V3WSi2C2 (P3m1)

V3WSi2C2 was modelled from V3WAl2C2 (P3m1; itself a constructed crystal) by replacing Al by Si.

How was it computed?
r2SCAN: meta-GGA DFT (our DFT code), gave the structure
PBEsol: plane-wave DFT (our DFT code), relaxed for itself

Computing times, on virtual CPUs of a shared AMD EPYC server
Method | k-points | One run
r2SCAN (our DFT code) | 15×15×3 | 52 s on 1 CPU
PBEsol (our DFT code) | 15×15×3 | 40 s on 1 CPU
MS-PBEl (VASP) | 15×15×3 | not given
r2SCAN+SOC (our DFT code) | 15×15×3 | 2.8 min on 1 CPU
HSE06 (our DFT code) | 12×12×3 | 73 s on 4 CPUs
One run is the wall time to compute the 8-atom cell from scratch, at fixed geometry with those k-points, plus any analysis of its bands, orbitals and charges, which differs between methods.

The formation energy's elemental references include diamond-cubic C. The resistivity is only the part that phonons cause in a perfect, ordered crystal, by the Boltzmann equation with harmonic phonons and no thermal expansion. In tests, half of 74 compounds measured 1.1 to 2 times r2SCAN's value, or 1.2 to 2.1 times PBEsol's, in part from their defects. A quarter measured more, carbides often several times as much, and a few about a third less than was computed. Spin-orbit coupling is left out, and can matter with W: in tests with Ta, W, Re, Ir and Pt, leaving it out put the resistivity 4 to 36% low. The mean over directions is the inverse of the mean conductivity, and is near a polycrystal's value.

Where are the atoms?
The crystal is trigonal (P3m1). Its primitive cell in extended XYZ format, in Å:
8
Lattice="3.0095 0 0 -1.5048 2.6063 0 0 0 11.8588" pbc="T T T"
C 1.505 0.869 4.851
C 1.505 0.869 10.894
Si 0 0 7.758
Si 0 1.738 1.933
V 0 0 0.094
V 0 0 3.766
V 0 1.738 5.941
W 0 1.738 9.663

What does the calculation predict?
Property | r2SCAN | PBEsol
Formation energy (eV/atom) | −0.447 | −0.485
Volume per atom (Å³) | 11.63 | 11.47
Resistivity from phonons at 300 K (mean over directions), in μΩ cm | 42.4 | 36.4
Bulk modulus (GPa) | n/a | 229

It has no band gap in r2SCAN, and the states at the Fermi level are mainly V d. It has none in HSE06 either.

What is known of its stability?
At 0 K, r2SCAN finds no imaginary vibration in a supercell of 400 atoms.